Relaxed structures from a DFT study of H on N's site at the perfect basal screw dislocation in GaN (P63mc)

They can include metastable forms and reference structures, such as a clean host or a free molecule. Learned potentials proposed many of the starting structures, and made any amorphous part.

The defect in the dipole's cell (Ga288HN287, charge +2), relaxed in r2SCAN:
576
Lattice="16.6421 -15.5336 1.5917 16.5744 15.5336 -1.592 0 0 12.7345" pbc="T T T"
N 23.265 7.471 -0.656
Ga 10.366 8.08 -0.637
Ga 23.247 5.541 -0.531
N 12.207 7.454 -0.481
Ga 21.422 8.11 -0.499
N 21.435 10.055 -0.487
Ga 12.214 10.664 -0.502
N 21.425 4.884 -0.377
Ga 12.221 5.5 -0.418
N 17.742 7.459 -0.401
Ga 15.901 8.091 -0.4
N 15.903 10.042 -0.411
Ga 17.742 10.681 -0.398
N 15.909 4.865 -0.31
Ga 17.741 5.51 -0.314
N 17.736 12.633 -0.328
Ga 15.901 13.264 -0.312
N 12.207 2.266 -0.181
Ga 21.36 2.94 -0.193
N 17.731 2.275 -0.126
Ga 15.894 2.916 -0.14
N 15.93 -0.317 0.141
Ga 17.756 0.327 0.116
N 21.441 -0.32 0.213
Ga 12.24 0.322 0.185
N 3.856 2.277 0.204
Ga 29.73 2.922 0.196
N 17.766 -2.904 0.325
Ga 15.926 -2.266 0.303
Ga 23.238 0.34 0.303
N 12.244 -2.915 0.396
Ga 21.45 -2.277 0.418
N 10.43 -0.318 0.382
N 25.969 2.247 0.448
Ga 12.242 -4.858 0.498
Ga 10.413 -2.26 0.54
Ga 23.301 -4.856 0.647
N 23.295 -2.892 0.614
Ga 7.61 2.905 0.558
N 7.612 4.855 0.607
N 10.401 -5.495 0.666
Ga 26.029 5.534 0.698
N 27.012 -5.493 0.918
N 9.429 7.444 0.939
Ga 24.195 8.116 0.915
Ga 6.699 -4.835 0.951
N 6.692 -2.885 0.971
Ga 27.025 -2.278 1.028
N 24.211 4.869 1.03
Ga 9.443 5.488 0.96
N 27.032 -0.327 1.146
Ga 24.188 2.923 1.139
N 20.502 7.468 1.108
Ga 13.139 8.082 1.117
N 13.142 10.034 1.093
Ga 20.505 10.689 1.121
N 28.854 -2.915 1.178
Ga 4.856 -2.263 1.177
N 9.393 2.253 1.244
N 13.15 4.861 1.198
Ga 20.49 5.525 1.215
N 14.979 7.453 1.192
Ga 18.659 8.1 1.185
N 18.667 10.048 1.186
Ga 14.982 10.67 1.183
Ga 6.646 0.355 1.317
N 18.664 4.872 1.288
Ga 14.984 5.502 1.268
N 14.98 12.622 1.264
Ga 18.663 13.27 1.272
N 4.838 -0.314 1.387
N 32.529 -0.317 1.43
Ga 28.845 0.316 1.379
N 20.458 2.273 1.422
Ga 13.137 2.913 1.401
Ga 1.148 0.328 1.468
N 14.973 2.272 1.467
Ga 18.632 2.924 1.453
N 14.974 -13.264 1.71
Ga 18.678 -12.611 1.747
N 18.68 -0.319 1.737
Ga 14.999 0.323 1.715
N 13.176 -0.32 1.792
Ga 20.496 0.334 1.756
N 28.797 2.261 1.775
Ga 4.794 2.927 1.836
N 18.692 -10.662 1.911
Ga 15.015 -10.026 1.927
N 15.006 -2.907 1.911
Ga 18.683 -2.27 1.91
N 13.171 -10.673 2
Ga 20.531 -10.022 1.996
N 15.001 -8.08 1.998
Ga 18.689 -7.44 2.008
N 18.691 -5.49 2
Ga 15.006 -4.854 1.999
N 20.525 -2.905 2.008
Ga 13.168 -2.267 1.961
N 24.287 -0.31 2.006
Ga 9.445 0.325 1.965
N 6.589 2.247 2.022
Ga 26.985 2.92 2.007
N 20.528 -8.073 2.091
Ga 13.168 -7.435 2.075
N 13.167 -5.493 2.085
Ga 20.53 -4.86 2.068
N 9.464 -2.899 2.174
Ga 24.241 -2.268 2.214
N 26.991 4.856 2.223
Ga 6.661 5.485 2.188
N 9.456 -8.067 2.263
Ga 24.233 -7.456 2.293
N 24.239 -5.495 2.256
Ga 9.472 -4.843 2.273
N 7.632 -5.475 2.525
Ga 26.077 -4.869 2.497
N 23.267 7.456 2.525
Ga 10.368 8.071 2.543
N 26.067 -2.91 2.57
Ga 7.641 -2.247 2.554
N 10.389 4.854 2.594
Ga 23.259 5.511 2.63
N 12.209 7.448 2.701
Ga 21.427 8.105 2.686
N 21.436 10.053 2.698
Ga 12.216 10.654 2.679
N 3.925 -2.896 2.768
Ga 29.789 -2.282 2.796
N 7.686 -0.305 2.761
Ga 26.048 0.305 2.755
N 23.19 2.246 2.805
Ga 10.38 2.91 2.834
N 21.428 4.879 2.802
Ga 12.222 5.496 2.765
N 17.742 7.458 2.785
Ga 15.902 8.088 2.784
N 15.906 10.039 2.773
Ga 17.745 10.68 2.786
N 29.787 -0.328 2.946
N 15.908 4.864 2.876
Ga 17.739 5.51 2.873
N 17.743 12.63 2.856
Ga 15.909 13.259 2.87
N 2.077 -0.314 3.034
Ga 3.904 0.342 3.026
Ga 31.616 0.316 3.043
N 12.207 2.267 3.004
Ga 15.89 2.915 3.048
Ga 21.386 2.932 2.97
N 17.724 2.273 3.066
N 17.747 -13.26 3.313
Ga 15.922 -12.618 3.32
N 15.925 -0.318 3.326
Ga 17.749 0.326 3.303
N 21.444 -0.323 3.391
Ga 12.241 0.322 3.369
N 3.858 2.277 3.387
Ga 29.757 2.912 3.366
N 15.931 -10.672 3.501
Ga 17.771 -10.026 3.509
N 17.763 -2.905 3.509
Ga 15.924 -2.267 3.488
Ga 23.244 0.342 3.453
N 21.459 -10.656 3.589
Ga 12.251 -10.023 3.621
N 17.765 -8.077 3.593
Ga 15.928 -7.44 3.589
N 15.928 -5.493 3.592
Ga 17.766 -4.855 3.583
N 12.245 -2.913 3.581
Ga 21.451 -2.279 3.597
N 10.43 -0.318 3.567
N 25.979 2.235 3.57
N 12.235 -8.081 3.672
Ga 21.46 -7.448 3.697
N 21.463 -5.493 3.675
Ga 12.243 -4.855 3.684
Ga 10.413 -2.26 3.725
Ga 7.609 2.906 3.743
Ga 10.399 -7.432 3.838
Ga 23.3 -4.862 3.824
N 23.293 -2.9 3.792
N 7.612 4.857 3.792
N 23.298 -8.093 3.862
N 10.403 -5.489 3.853
Ga 26.043 5.503 3.853
N 27.016 -5.507 4.097
Ga 6.699 -4.833 4.138
Ga 9.444 5.488 4.145
N 9.431 7.446 4.126
Ga 24.199 8.101 4.093
N 6.691 -2.883 4.157
Ga 27.028 -2.296 4.189
N 24.219 4.855 4.206
N 27.048 -0.342 4.316
Ga 24.2 2.911 4.268
N 20.504 7.463 4.292
Ga 13.141 8.075 4.299
N 13.147 10.026 4.275
Ga 20.506 10.686 4.306
N 28.858 -2.927 4.361
Ga 4.855 -2.263 4.362
N 9.393 2.254 4.428
N 13.151 4.862 4.384
Ga 20.497 5.519 4.395
N 14.981 7.451 4.377
Ga 18.662 8.097 4.37
N 18.667 10.046 4.372
Ga 14.987 10.665 4.366
N 14.989 12.617 4.446
Ga 6.644 0.355 4.502
N 18.668 4.87 4.471
Ga 14.986 5.5 4.454
Ga 18.663 13.268 4.459
N 4.836 -0.314 4.573
N 32.545 -0.323 4.614
Ga 28.863 0.297 4.551
N 20.475 2.272 4.6
Ga 13.138 2.913 4.588
Ga 18.645 2.921 4.635
Ga 1.159 0.326 4.652
N 14.973 2.272 4.656
N 15.002 -13.269 4.9
Ga 18.681 -12.612 4.927
N 18.684 -0.319 4.919
Ga 14.999 0.324 4.902
Ga 20.5 0.333 4.933
N 13.176 -0.319 4.978
N 28.816 2.246 4.951
Ga 4.793 2.927 5.021
N 18.692 -10.662 5.094
Ga 15.016 -10.028 5.108
N 15.006 -2.908 5.096
Ga 13.169 -2.266 5.146
Ga 18.683 -2.27 5.092
Ga 9.445 0.326 5.149
Ga 27.004 2.904 5.09
N 13.176 -10.681 5.183
Ga 20.532 -10.024 5.179
N 15.003 -8.082 5.182
Ga 18.689 -7.441 5.192
N 18.691 -5.491 5.183
Ga 15.006 -4.856 5.183
Ga 20.529 -4.863 5.25
N 20.523 -2.908 5.188
N 24.294 -0.324 5.182
N 6.588 2.247 5.207
N 20.528 -8.074 5.275
Ga 13.168 -7.441 5.256
N 13.168 -5.498 5.27
N 9.463 -8.088 5.444
N 24.236 -5.505 5.436
N 9.463 -2.899 5.359
Ga 24.24 -2.282 5.386
N 26.994 4.831 5.404
Ga 6.661 5.487 5.374
Ga 24.231 -7.463 5.474
Ga 9.471 -4.844 5.457
N 7.634 -5.485 5.707
Ga 26.074 -4.891 5.668
N 26.064 -2.935 5.731
Ga 7.641 -2.246 5.738
N 23.271 7.447 5.706
Ga 10.366 8.078 5.731
N 10.389 4.856 5.779
Ga 23.265 5.501 5.801
N 7.686 -0.304 5.945
Ga 26.057 0.272 5.886
N 12.208 7.454 5.887
Ga 21.43 8.1 5.869
N 21.438 10.048 5.882
Ga 12.229 10.639 5.863
N 3.925 -2.898 5.954
Ga 29.802 -2.295 5.971
N 23.214 2.242 5.994
Ga 10.379 2.911 6.018
N 21.435 4.873 5.984
Ga 12.221 5.5 5.95
N 17.744 7.456 5.969
Ga 15.903 8.087 5.97
N 15.905 10.038 5.961
Ga 17.744 10.679 5.971
N 17.739 12.63 6.043
N 29.807 -0.339 6.122
Ga 21.404 2.928 6.147
N 15.912 4.863 6.061
Ga 17.745 5.507 6.057
Ga 15.904 13.258 6.059
N 2.076 -0.315 6.225
Ga 3.903 0.342 6.213
Ga 31.634 0.308 6.222
N 12.206 2.267 6.188
Ga 15.899 2.914 6.233
N 17.739 2.273 6.252
N 17.763 -13.262 6.498
Ga 15.944 -12.619 6.499
N 15.931 -0.317 6.511
Ga 17.757 0.326 6.489
Ga 29.802 2.907 6.516
N 21.448 -0.328 6.57
Ga 12.24 0.322 6.554
Ga 23.242 0.34 6.609
N 3.857 2.277 6.574
N 15.934 -10.673 6.685
Ga 17.774 -10.025 6.693
N 17.767 -2.904 6.695
Ga 15.926 -2.267 6.672
N 25.994 2.206 6.747
N 21.459 -10.655 6.774
Ga 12.256 -10.031 6.798
N 17.766 -8.077 6.778
Ga 15.929 -7.441 6.772
N 15.929 -5.494 6.776
Ga 17.768 -4.855 6.768
N 12.244 -2.916 6.765
Ga 21.446 -2.283 6.776
N 10.429 -0.318 6.751
N 12.236 -8.089 6.856
Ga 21.458 -7.45 6.881
N 21.46 -5.495 6.86
Ga 12.242 -4.858 6.866
Ga 10.413 -2.26 6.908
Ga 7.609 2.907 6.927
Ga 10.401 -7.441 7.016
N 10.402 -5.497 7.036
Ga 23.297 -4.875 7.002
N 23.287 -2.914 6.962
N 7.612 4.858 6.976
Ga 26.031 5.505 7.024
N 23.299 -8.088 7.05
N 27.013 -5.491 7.288
Ga 6.701 -4.838 7.319
N 6.692 -2.887 7.34
Ga 27.054 -2.374 7.321
Ga 9.443 5.491 7.329
N 9.43 7.45 7.31
Ga 24.199 8.099 7.273
N 27.092 -0.415 7.409
N 24.222 4.852 7.39
N 28.88 -2.944 7.54
Ga 4.856 -2.264 7.546
Ga 24.22 2.911 7.457
N 20.507 7.459 7.476
Ga 13.139 8.079 7.489
N 13.142 10.033 7.47
Ga 20.507 10.686 7.488
N 9.392 2.254 7.612
N 13.15 4.863 7.567
Ga 14.986 5.501 7.637
Ga 20.504 5.514 7.577
N 14.979 7.453 7.561
Ga 18.664 8.096 7.553
N 18.668 10.045 7.556
Ga 14.983 10.668 7.553
N 14.975 12.622 7.635
Ga 18.662 13.268 7.643
Ga 28.886 0.271 7.717
Ga 6.645 0.356 7.686
N 18.676 4.867 7.656
N 4.837 -0.315 7.757
N 32.533 -0.322 7.811
Ga 1.151 0.326 7.842
N 14.974 2.272 7.836
N 20.508 2.269 7.789
Ga 13.138 2.915 7.77
Ga 18.662 2.918 7.821
Ga 27.17 2.975 8.009
N 15.026 -13.276 8.079
Ga 18.679 -12.613 8.118
N 18.696 -0.317 8.105
Ga 15 0.324 8.084
Ga 20.519 0.328 8.123
N 28.866 2.221 8.117
N 13.177 -0.32 8.161
Ga 4.794 2.928 8.206
N 18.692 -10.663 8.28
Ga 15.022 -10.029 8.292
N 15.006 -2.909 8.279
Ga 13.169 -2.266 8.329
Ga 18.687 -2.269 8.278
Ga 9.445 0.326 8.333
N 13.176 -10.69 8.367
Ga 20.531 -10.023 8.365
N 15.002 -8.084 8.366
Ga 13.167 -7.443 8.437
Ga 18.69 -7.44 8.376
N 18.694 -5.489 8.368
Ga 15.006 -4.856 8.366
Ga 20.532 -4.859 8.437
N 20.531 -2.901 8.377
N 24.264 -0.354 8.361
N 6.589 2.247 8.391
N 20.528 -8.074 8.46
N 13.167 -5.501 8.453
N 9.463 -2.901 8.542
N 9.466 -8.097 8.627
N 24.241 -5.483 8.626
Ga 9.472 -4.845 8.639
Ga 24.196 -2.33 8.567
N 26.985 4.784 8.584
Ga 6.661 5.49 8.557
Ga 24.234 -7.452 8.661
N 7.636 -5.489 8.889
Ga 26.079 -4.866 8.867
N 26.073 -2.866 8.925
Ga 7.641 -2.247 8.921
N 23.27 7.451 8.888
Ga 10.365 8.083 8.915
Ga 26.065 -0.132 8.955
N 10.389 4.856 8.961
Ga 23.264 5.512 8.985
N 3.924 -2.898 9.137
N 7.686 -0.305 9.128
Ga 12.22 5.501 9.134
N 12.205 7.455 9.072
Ga 21.429 8.103 9.051
N 15.904 10.042 9.144
N 21.438 10.05 9.064
Ga 12.213 10.663 9.05
Ga 29.787 -2.287 9.165
N 23.315 2.252 9.225
Ga 10.379 2.911 9.201
N 15.911 4.864 9.243
N 21.444 4.866 9.17
Ga 17.744 5.508 9.238
N 17.743 7.457 9.151
Ga 15.902 8.09 9.153
Ga 17.743 10.68 9.154
N 17.735 12.631 9.225
Ga 15.901 13.263 9.242
N 29.768 -0.328 9.324
Ga 21.43 2.921 9.337
N 2.075 -0.315 9.409
Ga 3.902 0.342 9.397
Ga 31.607 0.316 9.416
N 12.206 2.267 9.37
N 17.736 2.273 9.427
Ga 15.898 2.915 9.412
N 17.751 -13.262 9.689
Ga 15.928 -12.621 9.701
N 15.932 -0.317 9.693
Ga 12.24 0.322 9.736
Ga 17.758 0.326 9.669
N 21.477 -0.311 9.761
N 3.856 2.277 9.757
Ga 29.735 2.925 9.758
N 15.931 -10.674 9.872
Ga 17.773 -10.026 9.878
N 12.244 -2.915 9.947
N 17.767 -2.903 9.877
Ga 15.927 -2.266 9.854
N 10.429 -0.318 9.934
Ga 23.293 0.338 9.855
N 21.46 -10.655 9.958
Ga 12.269 -10.024 9.989
N 12.231 -8.092 10.039
N 17.765 -8.077 9.961
Ga 15.929 -7.44 9.956
N 15.929 -5.493 9.959
N 21.464 -5.491 10.044
Ga 12.242 -4.856 10.048
Ga 17.768 -4.854 9.951
Ga 21.453 -2.27 9.97
Ga 21.459 -7.447 10.065
Ga 10.413 -2.26 10.091
Ga 7.61 2.907 10.11
N 23.3 -8.085 10.232
Ga 10.397 -7.437 10.2
N 10.402 -5.497 10.218
Ga 23.299 -4.865 10.204
N 23.294 -2.9 10.174
N 7.612 4.858 10.158
Ga 26.033 5.499 10.231
N 27.01 -5.485 10.472
Ga 6.701 -4.838 10.502
N 6.692 -2.888 10.523
H 25.803 2.566 10.47
Ga 9.443 5.491 10.512
N 9.43 7.449 10.492
Ga 24.198 8.101 10.458
Ga 27.024 -2.291 10.588
N 26.973 -0.241 10.648
N 24.2 4.891 10.594
N 13.138 10.04 10.645
N 28.846 -2.904 10.731
Ga 4.856 -2.264 10.728
N 13.15 4.863 10.749
N 14.977 7.455 10.743
N 20.505 7.462 10.656
Ga 13.137 8.086 10.669
Ga 18.662 8.097 10.735
N 18.668 10.047 10.738
Ga 14.979 10.674 10.735
Ga 20.505 10.688 10.67
N 9.392 2.254 10.795
Ga 24.055 2.993 10.807
N 18.671 4.87 10.837
Ga 14.984 5.503 10.819
Ga 20.5 5.517 10.759
N 14.97 12.629 10.815
Ga 18.661 13.27 10.824
N 4.838 -0.315 10.94
Ga 28.824 0.335 10.912
Ga 6.645 0.356 10.869
N 32.529 -0.318 10.989
Ga 1.147 0.328 11.023
N 14.973 2.272 11.017
N 20.49 2.276 10.961
Ga 13.138 2.914 10.952
Ga 18.65 2.921 10.996
N 14.977 -13.267 11.276
Ga 18.679 -12.612 11.302
N 13.176 -0.32 11.343
N 18.694 -0.315 11.285
Ga 15 0.324 11.266
Ga 20.515 0.336 11.302
N 28.715 2.282 11.311
Ga 4.794 2.927 11.388
N 18.692 -10.662 11.463
Ga 15.02 -10.026 11.478
Ga 20.532 -10.022 11.548
N 15.001 -8.081 11.548
Ga 15.007 -4.854 11.549
N 15.007 -2.908 11.462
Ga 13.169 -2.267 11.512
Ga 18.687 -2.267 11.461
Ga 9.445 0.326 11.516
N 13.171 -10.674 11.556
N 20.529 -8.072 11.643
Ga 13.168 -7.437 11.623
Ga 18.69 -7.44 11.56
N 13.167 -5.496 11.633
N 18.693 -5.489 11.551
Ga 20.531 -4.858 11.62
N 20.528 -2.901 11.559
N 24.281 -0.294 11.575
N 6.589 2.247 11.573
N 9.463 -2.9 11.725
Ga 26.957 3.009 11.702
Ga 6.661 5.488 11.74
N 9.463 -8.098 11.802
Ga 24.233 -7.453 11.846
N 24.241 -5.49 11.812
Ga 9.471 -4.844 11.822
Ga 24.236 -2.26 11.772
N 26.986 4.909 11.794
N 7.635 -5.487 12.073
Ga 26.076 -4.861 12.053
N 26.067 -2.889 12.125
Ga 7.641 -2.247 12.104
N 10.39 4.855 12.144
N 3.923 -2.896 12.319
N 7.686 -0.305 12.311
Ga 26.021 0.326 12.34
Ga 29.782 -2.267 12.352
N 23.168 2.26 12.408
Ga 10.38 2.91 12.384
N 29.756 -0.307 12.487
N 2.075 -0.314 12.589
Ga 3.902 0.342 12.578
Ga 31.6 0.32 12.592
N 17.746 -13.26 12.868
Ga 15.922 -12.617 12.878
N 15.931 -10.671 13.055
N 21.46 -10.655 13.141
Ga 17.772 -10.025 13.061
N 17.764 -8.076 13.144
Ga 15.928 -7.439 13.14
N 15.928 -5.492 13.142
Ga 17.767 -4.854 13.134
Ga 12.26 -10.005 13.175
N 12.236 -8.071 13.222
Ga 21.46 -7.445 13.249
N 21.465 -5.489 13.227
N 23.298 -8.089 13.415
Ga 10.396 -7.438 13.385
